Relaxed structures from a DFT study of a vacancy of C in SiC (F-43m)

They can include metastable forms and reference structures, such as a clean host or a free molecule. Learned potentials proposed many of the starting structures, and made any amorphous part.

A periodic cell (C127Si128, charge +2), relaxed in r2SCAN:
255
Lattice="-8.7134 8.7134 8.7134 8.7134 -8.7134 8.7134 8.7134 8.7134 -8.7134" pbc="T T T"
C 7.624 7.624 -7.624
Si 8.701 6.548 -6.523
C 5.445 7.625 -5.445
Si 4.356 4.359 -4.357
Si 8.713 4.358 -4.353
Si 6.533 6.537 -4.355
Si 4.355 8.71 -4.356
C 3.267 3.268 -3.268
C 7.624 3.268 -3.268
C 11.981 3.267 -3.267
C 5.447 5.446 -3.268
C 9.802 5.446 -3.267
C 3.267 7.624 -3.268
C 7.623 7.625 -3.267
C 5.444 9.804 -3.266
C 3.278 11.988 -3.26
Si 4.357 2.187 -2.179
Si 8.714 2.18 -2.18
Si 13.07 2.178 -2.176
Si 2.178 4.358 -2.178
Si 6.535 4.359 -2.178
Si 10.891 4.357 -2.176
Si 4.356 6.533 -2.178
Si 8.712 6.535 -2.176
Si 6.534 8.71 -2.177
Si 4.356 10.874 -2.178
C 3.267 1.091 -1.089
C 7.621 1.087 -1.087
C 11.98 1.089 -1.089
C 1.088 3.268 -1.089
C 5.446 3.268 -1.089
C 9.801 3.266 -1.089
C 3.267 5.446 -1.089
C 7.624 5.446 -1.089
C 1.088 7.624 -1.089
C 5.446 7.624 -1.089
C 3.267 9.801 -1.089
C 1.096 11.988 -1.078
Si -0.013 0.012 0.013
Si 4.356 0.018 0
Si 8.716 -0.001 -0.001
Si 13.068 0.001 0
Si 2.177 2.187 0.001
Si 6.534 2.182 -0.001
Si 10.891 2.178 -0.002
Si -0.001 4.359 0
Si 4.356 4.358 0
Si 8.712 4.357 -0.002
Si 2.178 6.533 0
Si 6.535 6.533 0
Si 0 8.71 -0.001
Si 4.357 8.705 0.001
Si 2.178 10.874 0
C 7.622 -1.09 1.088
C 11.981 -1.088 1.091
C 1.089 1.089 1.089
C 5.444 1.088 1.088
C 9.801 1.089 1.089
C 14.159 1.09 1.09
C -1.09 3.268 1.09
C 3.267 3.268 1.09
C 7.623 3.267 1.089
C 11.98 3.267 1.089
C 1.087 5.446 1.091
C 5.446 5.446 1.091
C 9.802 5.446 1.089
C -1.089 7.625 1.089
C 3.267 7.624 1.09
C 7.624 7.624 1.09
C 1.09 9.804 1.088
C 5.445 9.803 1.089
C -1.088 11.982 1.088
C 3.256 11.988 1.082
C 1.096 14.148 1.082
Si 4.356 -2.179 2.196
Si 8.716 -2.179 2.178
Si 13.068 -2.178 2.179
Si 2.165 0.012 2.191
Si 6.534 0 2.179
Si 10.889 -0.002 2.177
Si 15.243 0.003 2.182
Si -0.004 2.183 2.182
Si 4.355 2.182 2.178
Si 8.709 2.175 2.174
Si 13.069 2.179 2.175
Si 2.178 4.359 2.179
Si 6.533 4.355 2.177
Si 10.89 4.356 2.17
Si 0.001 6.537 2.177
Si 4.356 6.533 2.179
Si 8.713 6.534 2.175
Si 2.179 8.71 2.178
Si 6.538 8.708 2.182
Si 0 10.892 2.179
Si 4.369 10.88 2.191
Si 2.178 13.071 2.196
C 3.267 -3.268 3.27
C 7.621 -3.266 3.265
C 11.98 -3.268 3.268
C 1.089 -1.09 3.268
C 5.444 -1.09 3.266
C 9.801 -1.089 3.267
C -1.091 1.09 3.269
C 3.269 1.087 3.265
C 7.623 1.088 3.267
C 11.982 1.092 3.27
C -3.269 3.268 3.269
C 1.088 3.268 3.268
C 5.445 3.267 3.267
C 9.802 3.268 3.268
C -1.092 5.444 3.27
C 3.267 5.446 3.268
C 7.626 5.448 3.27
C -3.269 7.624 3.268
C 1.089 7.625 3.267
C 5.446 7.624 3.268
C -1.089 9.804 3.267
C 3.265 9.805 3.265
C -3.268 11.981 3.267
C 1.09 11.982 3.266
C -1.087 14.158 3.265
Si 10.879 2.166 4.345
Si 8.701 4.344 4.345
Si -2.167 6.548 4.345
Si -4.345 8.726 4.345
Si 4.357 -4.358 4.366
Si 8.714 -4.359 4.359
Si 2.177 -2.177 4.366
Si 6.534 -2.179 4.36
Si 10.891 -2.18 4.356
Si -0.004 0.003 4.362
Si 4.355 -0.001 4.36
Si 8.709 -0.005 4.354
Si -2.179 2.178 4.357
Si 2.176 2.18 4.359
Si 6.529 2.175 4.354
Si 0.003 4.358 4.358
Si 4.354 4.357 4.356
Si 2.18 6.535 4.356
Si 6.531 6.534 4.358
Si 0.004 8.717 4.354
Si 4.358 8.712 4.359
Si -2.175 10.897 4.354
Si 2.179 10.892 4.361
C 7.624 -5.446 5.446
C 5.446 -3.268 5.447
C 9.801 -3.267 5.445
C 3.267 -1.089 5.447
C 7.623 -1.089 5.446
C 1.088 1.09 5.446
C 5.445 1.089 5.446
C 9.802 1.089 5.447
C -1.091 3.268 5.447
C 3.267 3.266 5.445
C 7.624 3.268 5.447
C 1.089 5.446 5.446
C 5.445 5.446 5.446
C -1.09 7.624 5.447
C 3.267 7.625 5.445
C 7.625 7.623 5.447
C -3.269 9.803 5.447
C 1.089 9.803 5.446
C 5.446 9.802 5.446
C -3.275 5.435 5.453
C 9.809 5.457 5.453
Si 8.713 -6.532 6.536
Si 6.535 -4.357 6.537
Si 4.356 -2.178 6.537
Si 8.712 -2.18 6.535
Si 2.178 0.001 6.537
Si 6.533 -0.002 6.533
Si 10.89 -0.009 6.534
Si 0.003 2.179 6.536
Si 4.354 2.178 6.535
Si 8.701 2.166 6.523
Si 10.817 4.283 6.461
Si -2.161 4.357 6.536
Si 2.18 4.356 6.535
Si 6.526 4.355 6.534
Si 0.008 6.536 6.534
Si 4.354 6.535 6.535
Si 8.695 6.535 6.536
Si -4.284 6.609 6.462
Si -6.535 8.731 6.536
Si -2.167 8.726 6.523
Si 2.18 8.714 6.535
Si 6.531 8.713 6.536
C 5.447 -5.447 7.624
C 3.267 -3.268 7.625
C 7.624 -3.268 7.625
C 1.087 -1.088 7.624
C 5.447 -1.088 7.625
C -1.092 1.092 7.623
C 3.267 1.089 7.625
C 7.626 1.092 7.626
C -3.275 3.275 7.613
C 1.089 3.267 7.625
C 5.445 3.267 7.624
C -1.088 5.446 7.624
C 3.267 5.446 7.624
C 7.622 5.446 7.624
C -3.275 7.617 7.636
C 1.089 7.625 7.624
C 5.445 7.625 7.625
Si 6.533 -6.533 8.716
Si 4.356 -4.357 8.712
Si 2.178 -2.178 8.712
Si 6.535 -2.178 8.712
Si 0.001 -0.002 8.716
Si 4.356 0.001 8.712
Si -2.167 2.166 8.726
Si 2.18 2.178 8.714
Si 6.531 2.179 8.713
Si 0.008 4.355 8.715
Si 4.354 4.356 8.714
Si 8.695 4.357 8.713
Si -2.161 6.535 8.713
Si 2.18 6.535 8.714
Si 6.526 6.536 8.715
Si -4.283 4.283 8.788
Si -6.609 6.609 8.787
C 5.446 -3.267 9.802
C 3.267 -1.089 9.802
C 1.089 1.089 9.803
C 5.446 1.09 9.803
C -1.09 3.268 9.802
C 3.267 3.266 9.804
C 1.089 5.446 9.803
C 5.445 5.446 9.803
C -3.275 5.457 9.796
C -5.435 7.617 9.796
Si 6.534 -4.356 10.889
Si 4.357 -2.177 10.883
Si 2.179 -0.001 10.889
Si 6.538 0.003 10.887
Si 0.004 2.175 10.895
Si 4.358 2.18 10.89
Si -2.167 4.344 10.904
Si 2.18 4.357 10.893
Si 6.531 4.358 10.891
C 3.267 -3.268 11.979
C 1.09 -1.09 11.983
C -1.089 1.088 11.982
C 3.265 1.087 11.984
C -3.269 3.268 11.981
C 1.089 3.267 11.982
Si 4.356 -4.356 13.052
Si 2.178 -2.179 13.052
Si -0.001 0 13.07
Si -2.176 2.175 13.075
Si 2.179 2.182 13.071
C 3.256 -1.096 14.167
C 1.089 1.088 14.16
C 1.096 -1.096 16.327
C -1.087 1.087 16.336

A periodic cell (C127Si128, charge +1, net moment 1 μB), relaxed in r2SCAN:
255
Lattice="-8.7134 8.7134 8.7134 8.7134 -8.7134 8.7134 8.7134 8.7134 -8.7134" pbc="T T T"
C 7.624 7.631 -7.624
Si 8.711 6.536 -6.534
Si 6.542 8.718 -6.534
C 11.974 5.45 -5.451
C 7.624 5.449 -5.444
C 5.45 7.634 -5.448
C 7.608 9.797 -5.417
C 5.44 11.965 -5.417
Si 8.713 4.357 -4.356
Si 6.536 6.537 -4.355
Si 4.358 8.715 -4.353
Si 8.718 8.705 -4.336
Si 6.527 10.884 -4.322
Si 4.348 13.075 -4.336
C 7.624 3.267 -3.267
C 5.445 5.447 -3.269
C 9.804 5.446 -3.266
C 3.267 7.624 -3.268
C 7.622 7.622 -3.258
C 5.44 9.797 -3.25
C 3.265 11.979 -3.258
Si 4.354 2.18 -2.179
Si 8.713 2.178 -2.179
Si 6.534 4.356 -2.179
Si 10.893 4.355 -2.179
Si 4.355 6.534 -2.179
Si 8.715 6.531 -2.172
Si 6.533 8.708 -2.166
Si 4.351 10.89 -2.166
Si 2.174 13.072 -2.172
C 3.258 1.093 -1.087
C 7.624 1.092 -1.087
C 11.987 1.096 -1.092
C 5.443 3.268 -1.09
C 9.805 3.267 -1.09
C 3.261 5.439 -1.092
C 7.623 5.443 -1.087
C 5.441 7.618 -1.084
C 3.261 9.798 -1.084
C 7.624 9.799 -1.082
C 1.086 11.981 -1.087
C 5.442 11.981 -1.082
Si 4.351 0.007 0.002
Si 8.714 0.005 0.002
Si 13.087 0.017 -0.011
Si 17.419 0.004 0
Si 2.173 2.186 0
Si 6.534 2.181 0
Si 10.893 2.18 -0.001
Si 13.074 4.349 0
Si 4.355 4.355 -0.001
Si 8.714 4.354 0
Si 2.161 6.518 -0.012
Si 6.533 6.53 0.002
Si 10.897 6.528 0.002
Si 4.347 8.704 0.001
Si 8.716 8.708 0.004
Si 2.173 10.891 0.002
Si 6.532 10.889 0.004
Si 4.351 13.073 0.004
Si 2.171 15.254 0.002
C 3.248 -1.071 1.091
C 7.624 -1.084 1.089
C 11.999 -1.071 1.088
C 1.038 1.139 1.095
C 5.442 1.093 1.089
C 9.806 1.093 1.09
C 14.209 1.139 1.084
C 3.26 3.267 1.089
C 7.624 3.267 1.089
C 11.988 3.267 1.089
C 1.038 5.395 1.084
C 5.442 5.441 1.09
C 9.806 5.441 1.089
C -1.09 7.617 1.089
C 3.248 7.605 1.088
C 7.624 7.619 1.089
C 1.084 9.799 1.09
C 5.438 9.795 1.089
C -1.09 11.981 1.089
C 3.262 11.981 1.089
C 1.084 14.163 1.089
Si 4.347 -2.169 2.178
Si 8.716 -2.173 2.175
Si 13.077 -2.173 2.177
Si 2.161 0.017 2.19
Si 6.533 0.005 2.176
Si 10.897 0.007 2.177
Si 4.355 2.18 2.18
Si 8.714 2.181 2.178
Si 13.074 2.186 2.179
Si 2.173 4.349 2.179
Si 6.534 4.354 2.178
Si 10.892 4.355 2.18
Si -0.008 6.53 2.179
Si 4.351 6.528 2.177
Si 8.714 6.53 2.176
Si -2.177 8.712 2.18
Si 2.171 8.708 2.177
Si 6.532 8.708 2.175
Si -0.003 10.891 2.178
Si 4.351 10.889 2.175
Si -2.177 13.071 2.178
Si 2.173 13.071 2.176
Si -0.014 2.192 2.281
Si -2.165 4.343 2.281
C 11.985 -3.263 3.263
C 1.082 -1.083 3.271
C 5.441 -1.083 3.263
C 9.807 -1.084 3.263
C 3.261 1.096 3.271
C 7.623 1.092 3.266
C 11.99 1.093 3.266
C 1.095 3.283 3.297
C 5.443 3.267 3.269
C 9.805 3.268 3.269
C 3.258 5.442 3.266
C 7.624 5.443 3.266
C -1.074 5.452 3.297
C -3.262 7.618 3.271
C 1.085 7.615 3.266
C 5.441 7.619 3.263
C 9.807 7.618 3.263
C -1.09 9.8 3.269
C 3.262 9.798 3.263
C 7.624 9.799 3.261
C -3.265 11.981 3.266
C 1.086 11.981 3.266
C 5.442 11.981 3.261
Si 6.533 -2.173 4.345
Si 10.895 -2.175 4.349
Si 4.352 8.709 4.349
Si 8.715 8.708 4.345
Si 6.533 10.89 4.343
Si 4.351 13.072 4.345
Si 2.177 -2.178 4.358
Si 4.355 0.001 4.358
Si 8.715 0.004 4.351
Si 2.186 2.173 4.377
Si 6.534 2.178 4.358
Si 10.893 2.18 4.358
Si 0.007 4.364 4.392
Si 4.354 4.355 4.358
Si 8.713 4.356 4.358
Si -2.184 6.543 4.377
Si 2.176 6.533 4.36
Si 6.532 6.531 4.351
Si -4.356 8.712 4.358
Si -0.002 8.711 4.358
Si -2.179 10.892 4.358
Si 2.174 10.89 4.351
C 5.44 -3.262 5.429
C 9.803 -3.267 5.436
C 3.267 -1.089 5.447
C 7.622 -1.087 5.437
C 5.445 1.088 5.447
C 9.804 1.088 5.445
C 7.624 3.267 5.446
C 5.444 5.446 5.445
C 9.803 5.447 5.447
C -5.446 7.624 5.447
C 3.267 7.624 5.445
C 7.625 7.622 5.437
C -3.269 9.802 5.447
C 1.089 9.801 5.445
C 5.444 9.802 5.436
C 3.265 11.982 5.437
C 1.09 1.088 5.456
C -1.09 3.267 5.46
C 3.269 3.269 5.456
C -3.269 5.447 5.456
C 1.094 5.451 5.463
C -1.088 7.626 5.456
Si 10.9 -4.352 6.515
Si 6.527 -4.35 6.501
Si 4.358 -2.18 6.532
Si 8.718 -2.17 6.515
Si 2.182 -0.004 6.543
Si 6.536 -0.002 6.534
Si 10.891 -0.001 6.534
Si 0.001 2.176 6.549
Si 4.361 2.176 6.541
Si 8.713 2.178 6.535
Si -2.181 4.358 6.549
Si 2.183 4.358 6.548
Si 6.535 4.357 6.535
Si -4.361 6.539 6.543
Si 0.001 6.54 6.548
Si 4.357 6.536 6.534
Si 8.711 6.537 6.534
Si -2.181 8.718 6.541
Si 2.179 8.714 6.534
Si 6.529 8.705 6.515
Si 4.348 10.887 6.515
C 9.808 -5.461 7.596
C 5.44 -5.431 7.596
C 3.276 -3.272 7.627
C 7.608 -3.262 7.596
C 1.093 -1.094 7.629
C 5.45 -1.099 7.627
C 9.796 -1.096 7.621
C 3.272 1.085 7.629
C 7.624 1.086 7.623
C 1.092 3.267 7.631
C 5.448 3.268 7.626
C -1.09 5.449 7.631
C 7.623 5.449 7.623
C -5.451 5.45 7.629
C 3.274 5.45 7.629
C -3.272 7.629 7.629
C 1.093 7.631 7.629
C 5.452 7.631 7.621
Si 6.548 -6.522 8.611
Si 8.699 -4.37 8.611
Si 6.542 -2.183 8.713
Si 4.363 -0.006 8.715
Si 8.711 -0.001 8.713
Si 2.183 2.176 8.717
Si 6.537 2.177 8.714
Si 0.003 4.36 8.718
Si 4.361 4.358 8.716
Si 8.711 4.357 8.714
Si -2.181 6.54 8.717
Si 2.187 6.544 8.714
Si 6.537 6.536 8.713
C 5.496 -3.318 9.808
C 3.286 -1.108 9.804
C 1.096 1.082 9.803
C 5.45 1.085 9.803
C -1.09 3.267 9.803
C 3.272 3.267 9.803
C 5.45 5.45 9.803
C -3.275 5.453 9.803
C 1.096 5.453 9.802
Si 4.374 -2.196 10.904
Si 2.187 -0.01 10.891
Si 0.003 2.175 10.888
Si 4.361 2.177 10.89
Si -2.182 4.36 10.888
Si 2.183 4.359 10.888
C 3.274 -3.274 11.984
C 3.274 1.085 11.976
C 1.092 3.267 11.974
C -1.09 5.449 11.974
Si 2.179 -2.179 13.071
Si 2.183 2.176 13.058
Si 0.001 4.358 13.056
Si 4.361 4.359 13.064
C 1.094 1.084 14.143
C -1.09 3.267 14.146
C 3.269 3.266 14.15
Si 2.176 0.001 15.245
Si 0.007 2.171 15.214
C 1.085 -1.08 16.34
C -1.074 1.083 16.309

A periodic cell (C127Si128), relaxed in r2SCAN:
255
Lattice="-8.7134 8.7134 8.7134 8.7134 -8.7134 8.7134 8.7134 8.7134 -8.7134" pbc="T T T"
C 7.623 7.642 -7.624
Si 8.707 6.547 -6.534
Si 6.552 8.744 -6.532
C 11.966 5.455 -5.456
C 7.624 5.452 -5.443
C 5.453 7.642 -5.448
C 7.604 9.788 -5.379
C 5.43 11.961 -5.379
Si 8.712 4.359 -4.356
Si 6.536 6.543 -4.353
Si 4.359 8.716 -4.349
Si 8.711 8.709 -4.326
Si 6.518 10.875 -4.299
Si 4.351 13.068 -4.326
C 7.623 3.267 -3.267
C 5.444 5.448 -3.269
C 9.804 5.447 -3.265
C 7.622 7.617 -3.245
C 5.432 9.789 -3.229
C 3.259 11.979 -3.245
Si 4.348 2.18 -2.181
Si 8.715 2.179 -2.178
Si 6.532 4.356 -2.178
Si 10.899 4.354 -2.181
Si 4.348 6.53 -2.176
Si 8.715 6.527 -2.167
Si 6.529 8.701 -2.156
Si 4.344 10.887 -2.156
Si 2.17 13.073 -2.167
C 3.248 1.097 -1.086
C 7.624 1.097 -1.084
C 11.994 1.102 -1.095
C 5.438 3.268 -1.091
C 9.809 3.267 -1.091
C 3.253 5.433 -1.095
C 7.623 5.438 -1.084
C 5.436 7.61 -1.078
C 9.811 7.614 -1.079
C 3.252 9.793 -1.078
C 7.623 9.795 -1.074
C 5.438 11.981 -1.074
C 3.256 14.168 -1.079
Si 4.34 0.014 0.003
Si 8.717 0.011 0.005
Si 13.119 0.05 -0.01
Si 2.147 2.195 -0.003
Si 6.53 2.183 0.001
Si 10.903 2.184 0
Si 4.344 4.351 0
Si 8.716 4.351 0.001
Si 2.127 6.485 -0.01
Si 6.53 6.523 0.005
Si 4.334 8.691 0.005
Si 8.718 8.702 0.007
Si 2.166 10.887 0.005
Si 6.528 10.885 0.007
Si 4.345 13.075 0.007
C 3.23 -1.053 1.093
C 7.623 -1.078 1.09
C 12.016 -1.053 1.086
C 5.436 1.099 1.089
C 9.811 1.099 1.09
C 0.99 1.187 1.109
C 14.256 1.187 1.07
C 3.249 3.267 1.09
C 7.623 3.267 1.09
C 11.998 3.267 1.09
C 0.99 5.348 1.07
C 5.436 5.436 1.09
C 9.811 5.436 1.089
C -1.09 7.606 1.09
C 3.23 7.588 1.086
C 7.623 7.613 1.09
C 1.078 9.794 1.09
C 5.431 9.788 1.089
C -1.09 11.981 1.09
C 3.256 11.981 1.09
C 1.078 14.168 1.089
Si 4.334 -2.157 2.175
Si 8.718 -2.168 2.173
Si 13.084 -2.163 2.176
Si 2.127 0.05 2.189
Si 6.53 0.011 2.174
Si 10.907 0.014 2.176
Si 4.344 2.184 2.18
Si 8.716 2.183 2.178
Si 13.1 2.195 2.182
Si 2.147 4.339 2.182
Si 6.53 4.351 2.178
Si 10.903 4.351 2.18
Si -0.018 6.504 2.182
Si 4.34 6.52 2.176
Si 8.717 6.523 2.174
Si -2.174 8.701 2.18
Si 2.163 8.697 2.176
Si 6.529 8.702 2.173
Si -0.006 10.888 2.178
Si 4.345 10.886 2.173
Si -2.174 13.074 2.178
Si 2.166 13.074 2.174
Si -0.12 2.297 2.325
Si -2.06 4.237 2.325
C 11.99 -3.259 3.258
C 1.075 -1.075 3.275
C 5.436 -1.075 3.257
C 9.811 -1.079 3.258
C 3.253 1.102 3.275
C 7.623 1.097 3.263
C 11.999 1.097 3.265
C 1.103 3.287 3.334
C 5.438 3.267 3.27
C 9.809 3.268 3.27
C 3.248 5.437 3.265
C 7.624 5.438 3.263
C -1.071 5.46 3.334
C -3.255 7.61 3.275
C 1.08 7.606 3.265
C 5.436 7.614 3.258
C 9.811 7.61 3.257
C -1.091 9.796 3.27
C 3.256 9.793 3.258
C 7.623 9.795 3.253
C -3.261 11.98 3.263
C 1.081 11.981 3.263
C 5.438 11.981 3.253
Si 6.529 -2.167 4.335
Si 10.896 -2.173 4.345
Si 8.715 0.007 4.346
Si 6.531 6.527 4.346
Si 4.351 8.708 4.345
Si 8.717 8.701 4.335
Si 2.17 10.889 4.346
Si 6.531 10.889 4.335
Si 4.344 13.075 4.335
Si 2.172 -2.171 4.356
Si 4.348 0.005 4.355
Si 2.182 2.179 4.387
Si 6.532 2.179 4.358
Si 10.899 2.18 4.36
Si 0.016 4.373 4.415
Si 4.348 4.354 4.36
Si 8.715 4.356 4.358
Si -2.178 6.539 4.387
Si 2.174 6.532 4.364
Si -4.353 8.706 4.355
Si -0.003 8.705 4.36
Si -2.179 10.889 4.358
C 5.432 -3.255 5.408
C 9.804 -3.265 5.424
C 3.265 -1.088 5.447
C 7.622 -1.082 5.424
C 11.979 -1.091 5.446
C 5.444 1.087 5.448
C 9.804 1.088 5.444
C 7.623 3.267 5.446
C 5.443 5.447 5.444
C 9.803 5.448 5.448
C -5.445 7.623 5.447
C 3.268 7.625 5.446
C 7.625 7.617 5.425
C -3.271 9.801 5.448
C 1.09 9.8 5.444
C 5.442 9.8 5.424
C 3.259 11.982 5.425
C 1.091 1.086 5.469
C -1.09 3.267 5.476
C 3.274 3.269 5.468
C -3.271 5.448 5.469
C 1.101 5.458 5.485
C -1.089 7.631 5.468
Si 10.895 -4.358 6.505
Si 6.518 -4.341 6.478
Si 4.359 -2.182 6.529
Si 8.711 -2.174 6.505
Si 2.183 -0.005 6.548
Si 6.536 -0.008 6.533
Si 10.886 -0.008 6.537
Si 4.363 2.175 6.546
Si 8.712 2.176 6.535
Si 6.535 4.359 6.535
Si -4.363 6.54 6.548
Si 4.361 6.542 6.537
Si 8.71 6.543 6.533
Si -2.182 8.721 6.547
Si 2.185 8.718 6.537
Si 6.536 8.709 6.505
Si 4.351 10.893 6.505
Si 0.002 2.175 6.557
Si -2.182 4.359 6.557
Si 2.189 4.361 6.558
Si 0.004 6.547 6.558
C 9.816 -5.465 7.558
C 5.43 -5.427 7.558
C 3.285 -3.276 7.627
C 7.604 -3.253 7.558
C 5.453 -1.108 7.627
C 9.789 -1.103 7.618
C 3.277 1.08 7.634
C 7.624 1.082 7.623
C 1.096 3.267 7.639
C 5.453 3.268 7.629
C 9.794 3.267 7.629
C -1.09 5.453 7.639
C 3.281 5.455 7.636
C 7.623 5.452 7.623
C -3.277 7.634 7.634
C 1.098 7.638 7.636
C 5.458 7.638 7.618
Si 6.653 -6.416 8.568
Si 8.593 -4.476 8.568
Si 8.695 -8.683 8.711
Si 4.387 -4.374 8.711
Si 2.193 -2.193 8.716
Si 6.552 -2.209 8.711
Si 4.37 -0.016 8.716
Si 8.707 -0.012 8.713
Si 2.188 2.173 8.72
Si 6.539 2.174 8.714
Si 0.005 4.363 8.721
Si 4.367 4.361 8.719
Si 8.707 4.36 8.714
Si -2.185 6.545 8.72
Si 6.54 6.547 8.713
Si -6.551 6.551 8.716
Si 2.199 6.556 8.718
C 5.543 -3.366 9.822
C 3.303 -1.126 9.807
C 1.102 1.075 9.804
C 5.455 1.08 9.802
C -1.09 3.267 9.803
C 3.278 3.267 9.803
C -3.282 5.46 9.804
C 1.102 5.46 9.802
C 5.455 5.454 9.804
Si 4.406 -2.229 10.902
Si 2.199 -0.022 10.888
Si 0.005 2.172 10.885
Si 4.367 2.174 10.887
Si -2.185 4.363 10.885
Si 2.188 4.362 10.886
C 3.281 -3.281 11.988
C 3.281 1.079 11.97
C 1.096 3.267 11.967
C -1.09 5.453 11.967
Si 2.189 2.173 13.048
Si 0.002 4.359 13.049
Si 2.185 -2.184 13.069
Si 4.363 4.359 13.06
C 1.101 1.076 14.121
C -1.09 3.267 14.13
C 3.274 3.266 14.138
Si 2.174 0.003 15.242
Si 0.016 2.162 15.192
C 1.08 -1.071 16.341
C -1.071 1.074 16.272
